Relaxed structures from a DFT study of Ga on W's site at the 1/2⟨111⟩ edge dislocation in W (Im-3m)

They can include metastable forms and reference structures, such as a clean host or a free molecule. Learned potentials proposed many of the starting structures, and made any amorphous part.

The defect in the dipole's cell (GaW608), relaxed in PBEsol with the first 429 atoms held:
609
Lattice="39.8148 0 0 0.4843 31.2347 -2.5757 0 0 7.7272" pbc="T T T"
W 0.711 15.689 -1.291
W 3.355 15.82 -1.294
W 16.659 15.759 -1.286
W 6.01 15.929 -1.294
W 14.012 15.882 -1.284
W 8.679 15.984 -1.291
W 11.351 15.967 -1.287
W 27.293 19.743 -1.307
W 29.903 19.706 -1.28
W 32.508 19.807 -1.268
W 24.691 19.888 -1.308
W 22.074 20.048 -1.298
W 35.114 19.969 -1.275
W 37.748 20.111 -1.284
W 0.592 20.234 -1.29
W 19.429 20.182 -1.291
W 3.272 20.339 -1.292
W 16.762 20.297 -1.286
W 5.967 20.417 -1.292
W 11.377 20.444 -1.288
W 14.076 20.389 -1.286
W 8.672 20.455 -1.29
W 28.317 24.322 -1.302
W 25.301 24.433 -1.316
W 34.634 24.493 -1.264
W 22.467 24.559 -1.307
W 37.432 24.606 -1.277
W 0.388 24.712 -1.285
W 19.688 24.675 -1.297
W 3.152 24.807 -1.289
W 16.925 24.777 -1.291
W 5.909 24.88 -1.291
W 8.663 24.918 -1.29
W 11.415 24.911 -1.289
W 14.168 24.861 -1.289
W 28.538 28.661 -1.29
W 31.413 28.692 -1.287
W 25.661 28.755 -1.287
W 34.294 28.822 -1.287
W 22.781 28.905 -1.29
W 19.92 29.047 -1.291
W 37.164 28.962 -1.287
W 40.011 29.091 -1.287
W 3.028 29.21 -1.289
W 17.08 29.177 -1.29
W 5.849 29.31 -1.29
W 14.257 29.289 -1.29
W 8.653 29.368 -1.291
W 11.45 29.361 -1.29
W 31.744 24.36 -1.244
W 5.374 9.097 -0.057
W 7.901 9.272 -0.063
W 26.541 22.045 -0.076
W 0.574 0.068 -0.001
W 17.627 0.074 -0.002
W 3.426 0.197 -0.001
W 14.772 0.211 -0.003
W 6.273 0.311 -0.003
W 11.928 0.324 0
W 9.102 0.365 -0.002
W 37.372 4.295 -0.003
W 0.37 4.408 -0.006
W 3.21 4.536 -0.01
W 14.991 4.553 0.006
W 6.105 4.687 -0.01
W 12.079 4.715 -0.001
W 9.093 4.819 0
W 37.193 8.722 -0.002
W 39.901 8.827 -0.008
W 2.76 8.949 -0.023
W 10.375 9.293 0.041
W 37.052 13.234 0.002
W 39.701 13.363 0
W 2.523 13.502 -0.004
W 5.157 13.643 -0.005
W 7.801 13.742 -0.004
W 13.098 13.666 0.002
W 10.452 13.753 0
W 34.318 17.644 0.003
W 36.952 17.787 0.001
W 18.472 17.949 0.001
W 39.592 17.923 -0.003
W 2.43 18.047 -0.005
W 5.097 18.148 -0.005
W 15.82 18.071 0.002
W 7.779 18.21 -0.003
W 10.468 18.217 0
W 13.151 18.166 0.002
W 29.042 21.943 -0.008
W 23.981 22.227 -0.038
W 34.084 22.199 0.041
W 36.724 22.337 0.015
W 21.334 22.366 -0.014
W 18.644 22.481 -0.005
W 39.41 22.452 0.003
W 2.308 22.552 -0.002
W 5.031 22.632 -0.004
W 15.933 22.578 -0.001
W 7.758 22.681 -0.003
W 10.486 22.687 -0.001
W 13.212 22.651 0
W 27.516 26.477 0.012
W 30.499 26.459 -0.01
W 24.566 26.638 -0.007
W 33.462 26.607 0.008
W 21.699 26.785 -0.009
W 36.336 26.751 0.008
W 18.875 26.91 -0.005
W 39.164 26.873 0.003
W 2.158 26.983 0
W 16.072 27.02 -0.002
W 4.952 27.076 -0.002
W 7.733 27.134 -0.003
W 10.508 27.145 -0.002
W 13.285 27.104 -0.001
W 33.269 30.965 0
W 36.119 31.087 -0.002
W 38.972 31.217 -0.001
W 12.895 9.13 0.063
W 31.534 22.019 0.076
W 7.845 6.914 1.249
W 36.509 2.071 1.286
W 39.346 2.193 1.285
W 2.385 2.325 1.284
W 13.895 2.44 1.286
W 5.261 2.468 1.286
W 8.141 2.579 1.282
W 11.014 2.568 1.288
W 36.365 6.465 1.286
W 39.13 6.564 1.281
W 2.091 6.674 1.271
W 4.908 6.789 1.259
W 14.248 6.765 1.31
W 11.331 6.902 1.325
W 36.219 10.936 1.29
W 38.894 11.047 1.287
W 1.731 11.175 1.279
W 4.355 11.326 1.27
W 14.775 11.3 1.302
W 6.958 11.479 1.267
W 9.565 11.543 1.288
W 12.173 11.461 1.306
W 36.124 15.464 1.291
W 38.766 15.598 1.287
W 1.592 15.734 1.284
W 14.896 15.844 1.292
W 4.239 15.86 1.281
W 12.24 15.945 1.29
W 6.899 15.955 1.283
W 9.57 15.986 1.287
W 28.16 19.714 1.275
W 30.771 19.728 1.302
W 25.556 19.831 1.266
W 33.374 19.86 1.307
W 22.949 19.998 1.275
W 35.988 20.02 1.298
W 20.313 20.139 1.283
W 38.631 20.154 1.289
W 1.483 20.271 1.284
W 17.653 20.261 1.288
W 4.169 20.369 1.283
W 6.868 20.435 1.285
W 12.278 20.431 1.289
W 14.973 20.361 1.29
W 9.574 20.457 1.287
W 29.625 24.324 1.299
W 26.275 24.381 1.25
W 32.724 24.407 1.321
W 23.402 24.52 1.266
W 35.573 24.531 1.308
W 20.612 24.637 1.277
W 38.357 24.643 1.295
W 1.309 24.746 1.289
W 17.845 24.745 1.283
W 4.072 24.835 1.286
W 15.086 24.836 1.286
W 6.828 24.898 1.285
W 9.58 24.921 1.286
W 12.332 24.899 1.287
W 26.622 28.713 1.289
W 29.496 28.659 1.29
W 32.372 28.73 1.287
W 23.739 28.855 1.287
W 35.253 28.87 1.289
W 20.871 29.001 1.285
W 38.115 29.006 1.289
W 1.141 29.131 1.288
W 18.025 29.135 1.285
W 3.97 29.246 1.286
W 6.786 29.336 1.285
W 12.383 29.343 1.285
W 15.196 29.255 1.286
W 9.586 29.374 1.285
W 3.644 8.994 2.544
W 6.228 9.16 2.504
W 8.746 9.3 2.54
W 27.375 21.99 2.507
W 24.843 22.174 2.525
W 18.579 0.028 2.575
W 1.525 0.112 2.575
W 4.377 0.238 2.574
W 15.724 0.166 2.573
W 7.218 0.338 2.571
W 12.874 0.291 2.574
W 10.042 0.362 2.574
W 35.505 4.226 2.575
W 38.308 4.331 2.572
W 1.313 4.449 2.568
W 4.167 4.583 2.566
W 7.089 4.737 2.574
W 13.058 4.661 2.581
W 10.076 4.81 2.566
W 38.098 8.755 2.572
W 0.982 8.865 2.564
W 13.754 9.07 2.625
W 11.222 9.255 2.642
W 37.936 13.276 2.577
W 0.766 13.408 2.574
W 3.401 13.55 2.571
W 13.976 13.623 2.578
W 6.037 13.683 2.571
W 11.336 13.732 2.577
W 8.685 13.758 2.573
W 32.56 17.559 2.578
W 35.196 17.692 2.578
W 37.831 17.834 2.575
W 19.353 17.905 2.576
W 0.66 17.966 2.572
W 16.705 18.033 2.577
W 3.317 18.084 2.57
W 14.043 18.138 2.578
W 5.99 18.174 2.571
W 8.675 18.219 2.573
W 11.364 18.205 2.576
W 29.852 21.943 2.608
W 32.369 22.081 2.645
W 34.953 22.248 2.605
W 22.222 22.323 2.556
W 19.544 22.444 2.569
W 37.614 22.377 2.585
W 0.498 22.487 2.577
W 16.838 22.548 2.574
W 3.215 22.581 2.572
W 14.12 22.63 2.576
W 5.939 22.653 2.572
W 8.667 22.688 2.573
W 11.395 22.68 2.575
W 28.518 26.434 2.583
W 31.505 26.505 2.575
W 25.536 26.583 2.568
W 22.649 26.739 2.566
W 34.427 26.659 2.583
W 37.282 26.793 2.581
W 19.814 26.871 2.57
W 40.102 26.911 2.577
W 3.09 27.016 2.574
W 17.005 26.986 2.572
W 5.88 27.1 2.573
W 8.658 27.144 2.573
W 11.433 27.137 2.574
W 14.212 27.08 2.574
W 34.218 31.004 2.575
W 37.07 31.13 2.574
W 3.022 6.712 3.841
W 5.87 6.835 3.829
W 5.223 11.382 3.842
W 7.826 11.514 3.846
W 26.424 19.783 3.842
W 23.821 19.945 3.847
W 27.263 24.342 3.824
W 24.346 24.479 3.839
W 21.538 24.598 3.849
W 34.625 1.996 3.863
W 37.454 2.111 3.861
W 0.48 2.236 3.86
W 3.342 2.372 3.86
W 14.856 2.39 3.862
W 6.223 2.512 3.862
W 11.973 2.532 3.86
W 9.099 2.584 3.859
W 37.286 6.497 3.86
W 0.238 6.599 3.854
W 8.96 6.919 3.85
W 12.319 6.864 3.899
W 37.113 10.971 3.865
W 39.78 11.088 3.86
W 2.609 11.222 3.852
W 13.041 11.413 3.883
W 10.437 11.53 3.874
W 34.358 15.382 3.868
W 37.005 15.508 3.865
W 39.646 15.643 3.862
W 2.473 15.778 3.858
W 15.778 15.802 3.867
W 5.124 15.897 3.857
W 13.127 15.916 3.867
W 7.788 15.974 3.86
W 10.46 15.981 3.864
W 29.031 19.7 3.86
W 31.639 19.763 3.882
W 34.242 19.916 3.879
W 21.195 20.095 3.856
W 36.866 20.067 3.87
W 18.542 20.222 3.863
W 39.518 20.195 3.863
W 2.377 20.306 3.859
W 15.868 20.331 3.865
W 5.068 20.395 3.859
W 7.77 20.447 3.861
W 13.178 20.412 3.865
W 10.476 20.453 3.863
W 30.748 24.329 3.899
W 33.686 24.453 3.89
W 36.505 24.568 3.879
W 18.767 24.71 3.857
W 39.28 24.678 3.868
W 2.231 24.778 3.863
W 16.005 24.808 3.861
W 4.99 24.859 3.861
W 7.746 24.911 3.861
W 10.498 24.919 3.862
W 13.25 24.882 3.862
W 27.58 28.676 3.862
W 30.454 28.664 3.868
W 24.7 28.804 3.863
W 33.333 28.774 3.864
W 36.209 28.917 3.865
W 21.824 28.954 3.861
W 39.063 29.049 3.864
W 18.971 29.092 3.86
W 2.086 29.171 3.863
W 16.137 29.217 3.861
W 4.91 29.28 3.861
W 13.319 29.319 3.861
W 7.72 29.356 3.861
W 10.518 29.371 3.861
W 16.676 0.12 5.149
W 5.325 0.277 5.149
W 13.822 0.253 5.149
W 8.161 0.356 5.148
W 36.438 4.259 5.149
W 39.246 4.369 5.146
W 2.259 4.491 5.142
W 5.133 4.634 5.141
W 11.078 4.768 5.137
W 39.001 8.79 5.146
W 1.873 8.905 5.135
W 4.513 9.043 5.108
W 7.064 9.223 5.073
W 1.645 13.455 5.149
W 4.278 13.598 5.146
W 6.918 13.717 5.147
W 38.711 17.879 5.149
W 1.544 18.008 5.147
W 4.206 18.118 5.146
W 6.884 18.195 5.147
W 28.222 21.951 5.107
W 25.703 22.115 5.086
W 23.107 22.277 5.124
W 20.442 22.406 5.141
W 17.742 22.515 5.148
W 4.122 22.608 5.147
W 6.848 22.669 5.148
W 29.501 26.424 5.149
W 23.604 26.691 5.143
W 20.755 26.829 5.144
W 17.939 26.949 5.147
W 6.806 27.119 5.148
W 9.583 27.148 5.149
W 15.141 27.052 5.149
W 39.438 0.025 5.15
W 2.475 0.155 5.151
W 10.984 0.347 5.151
W 14.028 4.606 5.156
W 8.095 4.783 5.159
W 12.057 9.2 5.225
W 9.556 9.3 5.156
W 36.167 13.195 5.154
W 38.819 13.319 5.152
W 14.854 13.577 5.154
W 12.218 13.703 5.154
W 9.568 13.762 5.15
W 33.439 17.599 5.154
W 36.074 17.739 5.153
W 17.589 17.992 5.153
W 14.932 18.106 5.154
W 9.572 18.221 5.15
W 12.259 18.189 5.153
W 30.696 21.97 5.212
W 33.223 22.145 5.207
W 35.836 22.293 5.172
W 38.511 22.415 5.157
W 1.403 22.52 5.151
W 15.027 22.606 5.151
W 9.577 22.69 5.15
W 12.304 22.668 5.151
W 26.515 26.529 5.15
W 32.489 26.555 5.159
W 35.384 26.706 5.16
W 38.225 26.834 5.155
W 1.223 26.947 5.152
W 4.022 27.047 5.15
W 12.358 27.123 5.15
W 32.322 30.931 5.152
W 35.168 31.045 5.15
W 38.021 31.173 5.15
W 35.567 2.032 6.438
W 38.399 2.151 6.436
W 1.431 2.28 6.436
W 15.814 2.339 6.439
W 4.301 2.42 6.437
W 12.933 2.49 6.436
W 7.182 2.55 6.436
W 10.057 2.582 6.439
W 38.208 6.53 6.435
W 1.163 6.636 6.426
W 3.961 6.749 6.413
W 6.849 6.882 6.393
W 38.005 11.008 6.439
W 0.849 11.131 6.433
W 3.483 11.273 6.424
W 6.089 11.435 6.417
W 8.694 11.537 6.429
W 35.241 15.422 6.443
W 37.886 15.553 6.44
W 13.293 6.811 6.466
W 10.273 6.922 6.451
W 13.906 11.357 6.457
W 11.304 11.501 6.455
W 19.299 15.621 -1.288
W 26.241 4.12 0.004
W 29.005 4.103 -0.001
W 31.788 4.123 0.002
W 23.456 4.195 0.001
W 34.572 4.195 0
W 20.66 4.297 0.002
W 17.842 4.416 0.005
W 23.587 8.639 -0.024
W 26.303 8.574 0.019
W 29.014 8.553 0.01
W 31.745 8.574 0.001
W 34.473 8.634 0.003
W 20.856 8.729 0.006
W 18.157 8.838 0.005
W 15.489 8.968 0.027
W 29.016 13.015 -0.002
W 31.711 13.047 0.003
W 23.665 13.135 -0.005
W 26.34 13.055 -0.001
W 34.389 13.123 0.003
W 21.009 13.25 -0.004
W 18.365 13.383 -0.001
W 15.732 13.528 0.002
W 26.378 17.54 -0.005
W 29.028 17.48 -0.001
W 31.679 17.525 0.003
W 23.743 17.666 -0.004
W 21.11 17.813 -0.002
W 27.611 30.897 -0.002
W 30.436 30.886 0.002
W 24.774 30.991 0.002
W 21.92 31.125 0
W 25.276 1.929 1.289
W 28.079 1.871 1.287
W 30.874 1.888 1.287
W 22.457 2.026 1.291
W 33.685 1.962 1.288
W 19.625 2.154 1.291
W 16.77 2.29 1.288
W 28.102 6.324 1.287
W 30.849 6.333 1.289
W 22.589 6.436 1.292
W 25.347 6.361 1.289
W 33.604 6.384 1.289
W 19.832 6.534 1.293
W 17.06 6.646 1.301
W 25.418 10.832 1.284
W 28.122 10.791 1.285
W 30.824 10.795 1.289
W 33.527 10.847 1.291
W 22.726 10.915 1.286
W 20.055 11.02 1.287
W 17.403 11.149 1.293
W 25.47 15.323 1.282
W 28.137 15.263 1.284
W 30.807 15.268 1.288
W 33.473 15.345 1.292
W 22.817 15.443 1.284
W 20.178 15.575 1.287
W 17.539 15.713 1.29
W 27.162 4.109 2.577
W 29.935 4.101 2.577
W 32.714 4.143 2.577
W 24.382 4.163 2.574
W 21.601 4.266 2.579
W 18.782 4.374 2.579
W 15.947 4.506 2.583
W 24.466 8.615 2.556
W 27.184 8.563 2.597
W 29.928 8.555 2.573
W 32.654 8.59 2.581
W 21.765 8.696 2.567
W 35.381 8.661 2.576
W 19.055 8.8 2.582
W 16.376 8.921 2.593
W 27.231 13.035 2.573
W 29.918 13.022 2.577
W 24.55 13.106 2.569
W 32.605 13.068 2.578
W 21.897 13.204 2.573
W 35.279 13.158 2.579
W 19.245 13.339 2.573
W 16.609 13.478 2.577
W 27.261 17.51 2.572
W 29.913 17.485 2.577
W 24.621 17.62 2.572
W 21.989 17.764 2.573
W 28.553 30.881 2.576
W 31.376 30.905 2.579
W 25.721 30.953 2.576
W 22.872 31.079 2.578
W 20.017 31.217 2.575
W 26.324 10.832 3.848
W 26.212 1.904 3.864
W 29.008 1.872 3.863
W 31.809 1.907 3.863
W 23.4 1.99 3.865
W 20.57 2.111 3.866
W 17.725 2.244 3.865
W 26.274 6.324 3.852
W 29.016 6.324 3.863
W 31.766 6.347 3.866
W 23.53 6.429 3.876
W 34.524 6.407 3.863
W 20.75 6.497 3.865
W 17.987 6.609 3.874
W 15.193 6.724 3.884
W 29.02 10.785 3.862
W 31.724 10.806 3.866
W 23.637 10.864 3.869
W 34.426 10.874 3.866
W 20.943 10.987 3.859
W 18.285 11.102 3.868
W 15.648 11.247 3.875
W 26.356 15.296 3.859
W 29.024 15.254 3.861
W 31.697 15.287 3.865
W 23.7 15.4 3.858
W 21.057 15.53 3.861
W 18.419 15.667 3.865
W 22.523 4.223 5.15
W 22.64 8.668 5.147
W 25.444 13.079 5.147
W 22.775 13.176 5.145
W 20.126 13.294 5.149
W 28.144 17.489 5.149
W 25.499 17.577 5.147
W 22.866 17.715 5.148
W 26.666 30.92 5.15
W 25.312 4.138 5.152
W 28.09 4.096 5.155
W 30.861 4.11 5.153
W 33.643 4.167 5.152
W 19.723 4.335 5.154
W 16.897 4.46 5.159
Ga 25.386 8.589 5.153
W 28.135 8.555 5.155
W 30.835 8.562 5.155
W 33.567 8.611 5.153
W 36.286 8.691 5.152
W 19.956 8.762 5.152
W 17.261 8.878 5.165
W 14.618 9.017 5.187
W 28.128 13.028 5.153
W 30.815 13.031 5.153
W 33.498 13.093 5.154
W 17.486 13.43 5.151
W 30.795 17.499 5.153
W 20.233 17.859 5.151
W 29.493 30.878 5.152
W 23.823 31.034 5.153
W 20.967 31.169 5.151
W 27.146 1.883 6.44
W 29.943 1.875 6.439
W 32.746 1.933 6.439
W 24.339 1.959 6.441
W 21.518 2.07 6.442
W 18.676 2.198 6.442
W 29.935 6.322 6.443
W 27.166 6.351 6.43
W 32.685 6.364 6.44
W 35.444 6.434 6.439
W 21.673 6.469 6.443
W 18.911 6.571 6.446
W 27.201 10.778 6.426
W 29.923 10.791 6.442
W 32.626 10.823 6.441
W 21.835 10.946 6.437
W 24.511 10.876 6.448
W 35.323 10.904 6.442
W 19.17 11.06 6.439
W 16.523 11.196 6.448
W 27.245 15.275 6.436
W 29.917 15.257 6.439
W 32.585 15.313 6.443
W 24.584 15.359 6.434
W 21.939 15.483 6.437
W 24.422 6.363 6.454
W 16.128 6.685 6.456

The defect in the perfect supercell (GaW215), relaxed in PBEsol with the first 40 atoms held:
216
Lattice="21.8559 0 0 10.9279 20.0759 3.8636 0 0 7.7272" pbc="T T T"
W 13.66 0 0
W 14.571 0 2.576
W 14.571 8.923 2.576
W 9.107 13.384 2.576
W 11.839 13.384 2.576
W 14.571 13.384 2.576
W 17.303 13.384 2.576
W 13.66 2.231 3.864
W 13.66 6.692 3.864
W 13.66 11.153 3.864
W 21.856 15.615 3.864
W 24.588 15.615 3.864
W 27.32 15.615 3.864
W 12.749 0 5.152
W 12.749 8.923 5.152
W 10.017 13.384 5.152
W 12.749 13.384 5.152
W 15.481 13.384 5.152
W 18.213 13.384 5.152
W 23.677 17.845 5.152
W 26.409 17.845 5.152
W 11.839 11.153 6.439
W 14.571 11.153 6.439
W 20.035 15.615 6.439
W 22.767 15.615 6.439
W 25.499 15.615 6.439
W 28.231 15.615 6.439
W 13.66 8.923 7.727
W 10.928 13.384 7.727
W 13.66 13.384 7.727
W 16.392 13.384 7.727
W 24.588 17.845 7.727
W 12.749 11.153 9.015
W 15.481 11.153 9.015
W 20.945 15.615 9.015
W 23.677 15.615 9.015
W 26.409 15.615 9.015
W 29.141 15.615 9.015
W 22.767 17.845 10.303
W 25.499 17.845 10.303
W 5.466 -0.002 0.005
W 8.195 0.002 0.001
W 10.928 0 0
W 16.393 0.001 0
W 19.127 0.003 0
W 1.814 2.205 1.305
W 4.537 2.25 1.281
W 7.287 2.226 1.292
W 10.015 2.232 1.288
W 12.75 2.231 1.289
W 15.481 2.231 1.288
W 18.217 2.233 1.288
W 20.949 2.234 1.29
W 7.287 6.694 1.292
W 10.016 6.69 1.287
W 12.75 6.692 1.289
W 15.481 6.692 1.288
W 18.216 6.691 1.287
W 20.947 6.69 1.288
W 23.67 6.712 1.299
W 0.913 0.003 2.577
W 3.648 -0.001 2.582
W 6.368 0.007 2.577
W 9.106 -0.001 2.578
W 11.838 0.001 2.576
W 17.304 0.001 2.576
W 20.038 0.003 2.576
W 3.655 4.46 2.598
W 6.369 4.461 2.585
W 9.105 4.461 2.576
W 11.839 4.461 2.577
W 14.571 4.462 2.577
W 17.305 4.461 2.572
W 20.036 4.463 2.58
W 22.785 4.461 2.554
W 6.368 8.915 2.575
W 9.106 8.922 2.577
W 11.838 8.922 2.576
W 17.303 8.922 2.576
W 20.037 8.922 2.574
W 22.768 8.92 2.573
W 25.502 8.924 2.578
W 22.767 13.384 2.576
W 28.231 13.383 2.576
W 2.732 2.231 3.867
W 5.468 2.23 3.864
W 8.195 2.232 3.865
W 10.928 2.232 3.865
W 16.393 2.232 3.864
W 19.127 2.233 3.864
W 21.854 2.229 3.869
W 5.468 6.694 3.86
W 8.194 6.69 3.864
W 10.927 6.691 3.864
W 16.393 6.691 3.863
W 19.126 6.691 3.863
W 21.853 6.694 3.864
W 24.589 6.692 3.862
W 24.587 11.149 3.862
W 8.195 11.152 3.863
W 10.928 11.153 3.864
W 16.392 11.153 3.864
W 19.125 11.153 3.864
W 21.854 11.156 3.865
W 27.321 11.155 3.862
W 10.929 15.616 3.865
W 13.66 15.615 3.864
W 16.392 15.615 3.864
W 19.123 15.615 3.865
W 30.053 15.615 3.863
W 13.661 20.074 3.865
W 7.285 4.46 5.149
W 20.952 4.462 5.144
W 23.667 4.462 5.131
W 23.673 8.924 5.146
W 1.819 -0.001 5.15
W 4.553 0.003 5.155
W 7.284 0.001 5.154
W 10.017 0.001 5.152
W 15.482 0.001 5.152
W 18.215 0.001 5.151
W 20.953 0.008 5.153
W 4.537 4.463 5.176
W 10.016 4.462 5.156
W 12.75 4.461 5.151
W 15.482 4.462 5.151
W 18.216 4.462 5.152
W 7.283 8.92 5.152
W 10.016 8.921 5.152
W 15.482 8.922 5.152
W 18.215 8.924 5.15
W 20.953 8.916 5.151
W 26.408 8.92 5.152
W 7.286 13.384 5.152
W 20.946 13.383 5.151
W 23.679 13.385 5.152
W 26.409 13.384 5.15
W 10.019 17.847 5.154
W 12.75 17.849 5.154
W 15.482 17.846 5.152
W 18.215 17.847 5.152
W 20.945 17.846 5.152
W 29.142 17.846 5.152
W 3.651 2.211 6.429
W 6.374 2.233 6.44
W 9.105 2.232 6.441
W 11.839 2.231 6.44
W 14.571 2.231 6.439
W 17.305 2.233 6.441
W 20.034 2.229 6.437
W 6.372 6.689 6.439
W 9.104 6.69 6.441
W 11.839 6.691 6.44
W 14.571 6.692 6.439
W 17.306 6.691 6.441
W 20.035 6.697 6.436
W 22.784 6.674 6.447
W 25.507 6.718 6.423
W 6.373 11.152 6.437
W 9.107 11.153 6.439
W 17.303 11.153 6.439
W 20.034 11.152 6.44
W 22.766 11.153 6.439
W 25.498 11.15 6.438
W 9.106 15.615 6.439
W 11.839 15.615 6.441
W 14.569 15.614 6.44
W 17.302 15.616 6.44
W 22.785 2.251 6.452
W -0.002 -0.002 7.726
Ga 2.733 4.461 7.728
W 5.493 4.459 7.733
W 8.193 4.461 7.731
W 10.931 4.461 7.728
W 13.661 4.462 7.728
W 16.39 4.462 7.728
W 19.129 4.462 7.725
W 21.828 4.464 7.723
W 5.467 8.924 7.73
W 8.194 8.92 7.728
W 10.927 8.922 7.728
W 16.393 8.922 7.727
W 19.126 8.921 7.727
W 21.855 8.924 7.723
W 24.588 8.925 7.726
W 8.196 13.384 7.728
W 19.125 13.384 7.726
W 21.856 13.384 7.727
W 24.588 13.384 7.727
W 27.319 13.383 7.727
W 10.928 17.844 7.73
W 16.394 17.843 7.727
W 19.123 17.846 7.728
W 21.857 17.846 7.728
W 27.32 17.846 7.727
W 30.053 17.847 7.729
W 13.661 17.85 7.729
W 4.537 6.673 9.004
W 7.286 11.152 9.014
W 10.017 11.152 9.015
W 18.213 11.153 9.015
W 20.947 11.151 9.015
W 23.678 11.151 9.015
W 26.41 11.153 9.014
W 10.017 15.616 9.015
W 12.75 15.614 9.017
W 15.482 15.615 9.015
W 18.214 15.614 9.016
W 20.035 13.385 10.302
W 25.498 13.384 10.302
W 11.839 17.846 10.305
W 14.571 17.848 10.304
W 17.302 17.847 10.303
W 20.035 17.845 10.303
W 28.231 17.847 10.303
W 30.962 17.846 10.305
